Relaxed structures from a DFT study of MoH2(EtCp)2 adsorbed on Mo(110)

They can include metastable forms and reference structures, such as a clean host or a free molecule. Learned potentials proposed many of the starting structures, and made any amorphous part.

A slab (C14H20Mo101), relaxed in rev-vdW-DF2 with the first 50 atoms held:
135
Lattice="13.6343 0 0 -4.5448 12.8545 0 0 0 25" pbc="T T F"
Mo 0 0 6
Mo 2.727 0 6
Mo 5.454 0 6
Mo 8.181 0 6
Mo 10.907 0 6
Mo -0.909 2.571 6
Mo 1.818 2.571 6
Mo 4.545 2.571 6
Mo 7.272 2.571 6
Mo 9.998 2.571 6
Mo -1.818 5.142 6
Mo 0.909 5.142 6
Mo 3.636 5.142 6
Mo 6.363 5.142 6
Mo 9.089 5.142 6
Mo -2.727 7.713 6
Mo 0 7.713 6
Mo 2.727 7.713 6
Mo 5.454 7.713 6
Mo 8.181 7.713 6
Mo -3.636 10.284 6
Mo -0.909 10.284 6
Mo 1.818 10.284 6
Mo 4.545 10.284 6
Mo 7.272 10.284 6
Mo 0.909 1.286 8.226
Mo 3.636 1.286 8.226
Mo 6.363 1.286 8.226
Mo 9.089 1.286 8.226
Mo 11.816 1.286 8.226
Mo 0 3.856 8.226
Mo 2.727 3.856 8.226
Mo 5.454 3.856 8.226
Mo 8.181 3.856 8.226
Mo 10.907 3.856 8.226
Mo -0.909 6.427 8.226
Mo 1.818 6.427 8.226
Mo 4.545 6.427 8.226
Mo 7.272 6.427 8.226
Mo 9.999 6.427 8.226
Mo -1.818 8.998 8.226
Mo 0.909 8.998 8.226
Mo 3.636 8.998 8.226
Mo 6.363 8.998 8.226
Mo 9.089 8.998 8.226
Mo -2.727 11.569 8.226
Mo 0 11.569 8.226
Mo 2.727 11.569 8.226
Mo 5.454 11.569 8.226
Mo 8.181 11.569 8.226
Mo 5.452 0.004 10.445
Mo 1.803 2.563 10.438
Mo 11.802 5.125 10.436
Mo 3.627 5.167 10.449
Mo 5.46 7.716 10.444
Mo 1.827 10.303 10.426
Mo 2.731 0.001 10.451
Mo 8.185 0.006 10.46
Mo 10.909 0 10.465
Mo 4.54 2.583 10.462
Mo 7.269 2.574 10.453
Mo 9.995 2.569 10.463
Mo 12.716 2.57 10.46
Mo 0.9 5.137 10.48
Mo 6.356 5.141 10.46
Mo 9.085 5.146 10.454
Mo -2.717 7.715 10.468
Mo 0.011 7.706 10.486
Mo 2.727 7.727 10.458
Mo 8.174 7.712 10.454
Mo -3.626 10.28 10.457
Mo -0.899 10.271 10.468
Mo 4.549 10.286 10.463
Mo 7.269 10.282 10.46
Mo 9.086 12.853 10.458
Mo 0.895 1.258 12.561
Mo 3.647 1.26 12.602
Mo 6.371 1.302 12.586
Mo 9.092 1.285 12.608
Mo 11.81 1.283 12.601
Mo 10.885 3.842 12.584
Mo -0.023 3.867 12.613
Mo 5.47 3.866 12.617
Mo 8.157 3.866 12.603
Mo -1.007 6.402 12.64
Mo 4.506 6.385 12.636
Mo 7.261 6.434 12.591
Mo 9.969 6.418 12.589
Mo 3.644 9.045 12.559
Mo 6.359 8.985 12.59
Mo 9.088 8.994 12.578
Mo -2.72 11.559 12.572
Mo 0.013 11.592 12.578
Mo 2.729 11.599 12.575
Mo 5.476 11.577 12.607
Mo 8.174 11.558 12.603
Mo 2.725 3.769 12.662
Mo -1.794 8.992 12.717
Mo 0.944 9.092 12.657
Mo 1.799 6.448 12.758
H 1.658 8.64 14.393
C 3.949 4.832 14.548
H -0.657 6.087 14.487
C 1.602 4.617 14.564
C 3.345 6.229 14.63
C 2.847 3.85 14.787
Mo 0.105 7.717 14.774
H -2.47 9.572 14.791
H 0.653 4.191 14.945
C 1.87 6.066 14.853
H 3.924 1.117 14.988
H 4.897 4.634 15.075
H 3.843 7.02 15.204
C -1.674 9.065 15.387
H -0.091 10.644 15.539
H 5.01 2.297 15.768
H 1.459 6.467 15.825
C 4.024 1.816 15.85
H 1.917 2.273 15.866
C 2.879 2.817 15.89
H 10.99 7.12 15.934
C -0.468 9.677 15.865
C -1.831 7.827 16.085
H 2.732 9.747 16.099
H 4.024 1.18 16.749
C 0.144 8.811 16.827
H 2.907 3.355 16.86
H 1.864 11.077 16.89
C -0.716 7.663 16.952
C 2.34 10.1 17.065
H -0.544 6.814 17.611
C 1.358 9.096 17.668
H 3.189 10.263 17.742
H 1.875 8.147 17.889
H 1.004 9.476 18.645

A slab (C14H20Mo101), relaxed in rev-vdW-DF2 with the first 50 atoms held:
135
Lattice="13.6343 0 0 -4.5448 12.8545 0 0 0 25" pbc="T T F"
Mo 0 0 6
Mo 2.727 0 6
Mo 5.454 0 6
Mo 8.181 0 6
Mo 10.907 0 6
Mo -0.909 2.571 6
Mo 1.818 2.571 6
Mo 4.545 2.571 6
Mo 7.272 2.571 6
Mo 9.998 2.571 6
Mo -1.818 5.142 6
Mo 0.909 5.142 6
Mo 3.636 5.142 6
Mo 6.363 5.142 6
Mo 9.089 5.142 6
Mo -2.727 7.713 6
Mo 0 7.713 6
Mo 2.727 7.713 6
Mo 5.454 7.713 6
Mo 8.181 7.713 6
Mo -3.636 10.284 6
Mo -0.909 10.284 6
Mo 1.818 10.284 6
Mo 4.545 10.284 6
Mo 7.272 10.284 6
Mo 0.909 1.286 8.226
Mo 3.636 1.286 8.226
Mo 6.363 1.286 8.226
Mo 9.089 1.286 8.226
Mo 11.816 1.286 8.226
Mo 0 3.856 8.226
Mo 2.727 3.856 8.226
Mo 5.454 3.856 8.226
Mo 8.181 3.856 8.226
Mo 10.907 3.856 8.226
Mo -0.909 6.427 8.226
Mo 1.818 6.427 8.226
Mo 4.545 6.427 8.226
Mo 7.272 6.427 8.226
Mo 9.999 6.427 8.226
Mo -1.818 8.998 8.226
Mo 0.909 8.998 8.226
Mo 3.636 8.998 8.226
Mo 6.363 8.998 8.226
Mo 9.089 8.998 8.226
Mo -2.727 11.569 8.226
Mo 0 11.569 8.226
Mo 2.727 11.569 8.226
Mo 5.454 11.569 8.226
Mo 8.181 11.569 8.226
Mo 5.465 0.02 10.433
Mo 0.907 5.133 10.441
Mo 2.702 7.712 10.449
Mo 8.177 7.713 10.447
Mo 10.891 7.7 10.431
Mo 4.548 10.301 10.432
Mo 8.178 0.008 10.463
Mo 10.909 0.003 10.459
Mo -0.908 2.573 10.459
Mo 1.817 2.576 10.454
Mo 4.541 2.574 10.453
Mo 7.272 2.576 10.462
Mo 9.998 2.57 10.465
Mo 3.634 5.145 10.457
Mo 6.358 5.145 10.454
Mo 9.084 5.137 10.461
Mo 11.814 5.137 10.464
Mo -0.015 7.707 10.459
Mo 5.441 7.712 10.461
Mo -3.62 10.279 10.47
Mo -0.901 10.274 10.484
Mo 1.817 10.293 10.479
Mo 7.273 10.278 10.453
Mo -4.536 12.847 10.458
Mo -1.815 12.844 10.467
Mo 0.914 1.286 12.577
Mo 3.637 1.315 12.587
Mo 6.37 1.313 12.584
Mo 9.089 1.292 12.6
Mo 11.825 1.295 12.605
Mo 10.905 3.831 12.605
Mo 0.01 3.862 12.588
Mo 2.719 3.862 12.588
Mo 5.437 3.876 12.603
Mo 8.18 3.859 12.606
Mo -0.953 6.402 12.56
Mo 4.544 6.406 12.62
Mo 7.254 6.426 12.599
Mo 9.969 6.418 12.577
Mo 1.847 6.471 12.627
Mo 6.39 9 12.591
Mo 9.07 8.979 12.589
Mo 2.717 11.588 12.609
Mo 5.477 11.589 12.563
Mo 8.192 11.564 12.575
Mo 0.002 11.667 12.636
Mo -1.892 8.937 12.67
Mo 0.882 9 12.746
Mo 3.708 9.032 12.652
Mo -2.706 11.548 12.716
H -1.234 8.418 14.414
C 3.123 7.476 14.54
H 0.476 11.415 14.458
C 1.61 7.606 14.619
C 2.599 9.768 14.651
C 3.707 8.822 14.79
Mo -0.833 10.19 14.777
H -3.449 11.997 14.802
C 1.302 9.056 14.852
H 2.71 10.796 15.034
H 3.616 6.632 15.053
H 1.017 6.881 15.19
C -2.684 11.444 15.396
H 5.679 8.353 15.489
H 5.247 10.066 15.597
C 4.853 9.044 15.745
H 10.008 9.424 15.665
H 3.374 0.18 15.82
H 0.739 9.28 15.808
C -2.839 10.126 15.934
C -1.546 12.036 16.031
H 1.518 12.319 16.437
C -1.778 9.899 16.861
C -0.971 11.091 16.932
C 4.441 8.85 17.211
H 4.069 7.829 17.386
H -1.623 8.994 17.444
H 5.137 0.572 17.466
H 3.641 9.555 17.488
C 1.119 12.462 17.453
H 5.292 9.021 17.885
C 0.194 11.314 17.857
H 0.769 10.376 17.95
H 1.966 12.538 18.148
H -0.211 11.511 18.866

A slab (C14H20Mo101), relaxed in rev-vdW-DF2 with the first 50 atoms held:
135
Lattice="13.6343 0 0 -4.5448 12.8545 0 0 0 25" pbc="T T F"
Mo 0 0 6
Mo 2.727 0 6
Mo 5.454 0 6
Mo 8.181 0 6
Mo 10.907 0 6
Mo -0.909 2.571 6
Mo 1.818 2.571 6
Mo 4.545 2.571 6
Mo 7.272 2.571 6
Mo 9.998 2.571 6
Mo -1.818 5.142 6
Mo 0.909 5.142 6
Mo 3.636 5.142 6
Mo 6.363 5.142 6
Mo 9.089 5.142 6
Mo -2.727 7.713 6
Mo 0 7.713 6
Mo 2.727 7.713 6
Mo 5.454 7.713 6
Mo 8.181 7.713 6
Mo -3.636 10.284 6
Mo -0.909 10.284 6
Mo 1.818 10.284 6
Mo 4.545 10.284 6
Mo 7.272 10.284 6
Mo 0.909 1.286 8.226
Mo 3.636 1.286 8.226
Mo 6.363 1.286 8.226
Mo 9.089 1.286 8.226
Mo 11.816 1.286 8.226
Mo 0 3.856 8.226
Mo 2.727 3.856 8.226
Mo 5.454 3.856 8.226
Mo 8.181 3.856 8.226
Mo 10.907 3.856 8.226
Mo -0.909 6.427 8.226
Mo 1.818 6.427 8.226
Mo 4.545 6.427 8.226
Mo 7.272 6.427 8.226
Mo 9.999 6.427 8.226
Mo -1.818 8.998 8.226
Mo 0.909 8.998 8.226
Mo 3.636 8.998 8.226
Mo 6.363 8.998 8.226
Mo 9.089 8.998 8.226
Mo -2.727 11.569 8.226
Mo 0 11.569 8.226
Mo 2.727 11.569 8.226
Mo 5.454 11.569 8.226
Mo 8.181 11.569 8.226
Mo 0.002 0.019 10.433
Mo 10.01 2.591 10.432
Mo 5.452 7.704 10.442
Mo -0.911 10.282 10.446
Mo 1.802 10.271 10.431
Mo 7.248 10.284 10.45
Mo 10.908 0.009 10.482
Mo -0.911 2.579 10.462
Mo 1.819 2.574 10.46
Mo 4.554 2.563 10.458
Mo 7.275 2.561 10.466
Mo -1.817 5.148 10.462
Mo 0.908 5.141 10.466
Mo 3.636 5.143 10.46
Mo 6.362 5.147 10.454
Mo 9.085 5.145 10.454
Mo -0.005 7.709 10.461
Mo 2.724 7.708 10.464
Mo 8.18 7.716 10.457
Mo 10.903 7.715 10.454
Mo 4.53 10.278 10.457
Mo 9.985 10.285 10.463
Mo -1.816 12.849 10.451
Mo 0.926 12.849 10.47
Mo 3.643 12.845 10.483
Mo 0.927 1.296 12.571
Mo 3.651 1.279 12.569
Mo 11.799 1.307 12.608
Mo 9.09 1.386 12.634
Mo -0.001 3.864 12.597
Mo 2.736 3.867 12.604
Mo 5.459 3.857 12.576
Mo 8.181 3.888 12.587
Mo 10.914 3.885 12.583
Mo -0.91 6.431 12.607
Mo 1.816 6.402 12.605
Mo 4.556 6.432 12.589
Mo 7.264 6.435 12.589
Mo 9.982 6.448 12.604
Mo -1.834 8.995 12.6
Mo 0.881 8.989 12.579
Mo 3.592 8.973 12.558
Mo 6.39 9.041 12.625
Mo 9.09 8.984 12.621
Mo -0.019 11.549 12.591
Mo -2.695 11.563 12.583
Mo 6.383 1.263 12.714
Mo 2.655 11.51 12.673
Mo 5.424 11.566 12.746
Mo 8.259 11.612 12.666
H 9.59 1.131 14.446
H 3.306 11.008 14.424
C 7.694 10.077 14.524
C 6.177 10.19 14.61
C 7.149 12.36 14.659
H 5.627 1.689 14.808
C 8.266 11.426 14.809
Mo 3.724 12.777 14.777
C 5.856 11.636 14.85
H 11.781 0.537 15.035
H 8.195 9.235 15.032
H 1.166 0.619 15.09
H 5.595 9.459 15.185
C 6.411 1.166 15.403
H -3.394 10.964 15.507
H 7.909 2.789 15.748
H 0.964 11.995 15.743
C 9.387 11.601 15.812
H 5.286 11.844 15.806
C 0.765 0.181 16.027
C 7.555 1.791 15.993
C 1.742 12.717 15.98
H 10.591 2.19 16.323
H -0.046 0.835 16.383
H 1.58 0.218 16.765
H 9.038 11.197 16.785
C 8.166 0.879 16.905
C 2.827 12.531 16.889
C 10.221 2.324 17.351
H 9.661 3.27 17.377
H 3.007 11.644 17.493
C 9.352 1.147 17.791
H 9.963 0.231 17.87
H 11.089 2.435 18.016
H 8.973 1.335 18.813

A slab (C14H20Mo101), relaxed in rev-vdW-DF2 with the first 50 atoms held:
135
Lattice="13.6343 0 0 -4.5448 12.8545 0 0 0 25" pbc="T T F"
Mo 0 0 6
Mo 2.727 0 6
Mo 5.454 0 6
Mo 8.181 0 6
Mo 10.907 0 6
Mo -0.909 2.571 6
Mo 1.818 2.571 6
Mo 4.545 2.571 6
Mo 7.272 2.571 6
Mo 9.998 2.571 6
Mo -1.818 5.142 6
Mo 0.909 5.142 6
Mo 3.636 5.142 6
Mo 6.363 5.142 6
Mo 9.089 5.142 6
Mo -2.727 7.713 6
Mo 0 7.713 6
Mo 2.727 7.713 6
Mo 5.454 7.713 6
Mo 8.181 7.713 6
Mo -3.636 10.284 6
Mo -0.909 10.284 6
Mo 1.818 10.284 6
Mo 4.545 10.284 6
Mo 7.272 10.284 6
Mo 0.909 1.286 8.226
Mo 3.636 1.286 8.226
Mo 6.363 1.286 8.226
Mo 9.089 1.286 8.226
Mo 11.816 1.286 8.226
Mo 0 3.856 8.226
Mo 2.727 3.856 8.226
Mo 5.454 3.856 8.226
Mo 8.181 3.856 8.226
Mo 10.907 3.856 8.226
Mo -0.909 6.427 8.226
Mo 1.818 6.427 8.226
Mo 4.545 6.427 8.226
Mo 7.272 6.427 8.226
Mo 9.999 6.427 8.226
Mo -1.818 8.998 8.226
Mo 0.909 8.998 8.226
Mo 3.636 8.998 8.226
Mo 6.363 8.998 8.226
Mo 9.089 8.998 8.226
Mo -2.727 11.569 8.226
Mo 0 11.569 8.226
Mo 2.727 11.569 8.226
Mo 5.454 11.569 8.226
Mo 8.181 11.569 8.226
Mo 0.002 0.019 10.433
Mo 10.009 2.591 10.432
Mo 5.452 7.704 10.442
Mo -0.912 10.282 10.446
Mo 1.802 10.271 10.431
Mo 7.247 10.284 10.45
Mo 10.907 0.009 10.482
Mo -0.911 2.579 10.462
Mo 1.818 2.574 10.46
Mo 4.554 2.563 10.458
Mo 7.275 2.561 10.466
Mo -1.817 5.148 10.462
Mo 0.908 5.141 10.466
Mo 3.635 5.143 10.46
Mo 6.362 5.147 10.454
Mo 9.085 5.145 10.454
Mo -0.005 7.708 10.461
Mo 2.724 7.708 10.464
Mo 8.18 7.716 10.457
Mo 10.903 7.715 10.454
Mo 4.53 10.278 10.457
Mo 9.984 10.285 10.463
Mo -1.816 12.849 10.45
Mo 0.925 12.849 10.47
Mo 3.643 12.845 10.483
Mo 0.926 1.295 12.571
Mo 3.65 1.279 12.568
Mo 11.798 1.306 12.608
Mo 9.089 1.386 12.634
Mo -0.002 3.864 12.597
Mo 2.736 3.867 12.604
Mo 5.459 3.857 12.576
Mo 8.181 3.888 12.587
Mo 10.914 3.885 12.584
Mo -0.91 6.431 12.607
Mo 1.816 6.402 12.605
Mo 4.556 6.432 12.589
Mo 7.264 6.435 12.589
Mo 9.982 6.448 12.604
Mo -1.834 8.995 12.601
Mo 0.88 8.988 12.578
Mo 3.592 8.973 12.558
Mo 6.39 9.042 12.626
Mo 9.089 8.984 12.621
Mo -0.02 11.548 12.59
Mo -2.696 11.563 12.583
Mo 6.382 1.263 12.716
Mo 2.653 11.508 12.67
Mo 5.424 11.568 12.747
Mo 8.258 11.611 12.666
H 3.305 10.999 14.42
H 9.571 1.133 14.452
C 7.689 10.079 14.525
C 6.171 10.19 14.611
C 7.139 12.361 14.652
H 5.619 1.695 14.79
C 8.259 11.429 14.807
Mo 3.712 12.771 14.776
C 5.848 11.635 14.851
H 11.77 0.54 15.027
H 8.19 9.238 15.036
H 1.167 0.615 15.089
H 5.589 9.459 15.186
C 6.397 1.161 15.386
H -3.409 10.965 15.524
H 0.936 11.991 15.7
H 7.896 2.776 15.767
C 9.372 11.607 15.818
H 5.28 11.848 15.807
C 0.754 0.187 16.026
C 7.534 1.777 16
C 1.715 12.708 15.951
H -0.057 0.847 16.368
H 10.572 2.147 16.369
H 1.562 0.227 16.771
H 9.014 11.212 16.791
C 8.128 0.856 16.912
C 2.787 12.51 16.873
C 10.187 2.283 17.392
H 9.635 3.234 17.411
H 2.956 11.617 17.472
C 9.302 1.113 17.817
H 9.904 0.192 17.906
H 11.045 2.386 18.071
H 8.908 1.304 18.833
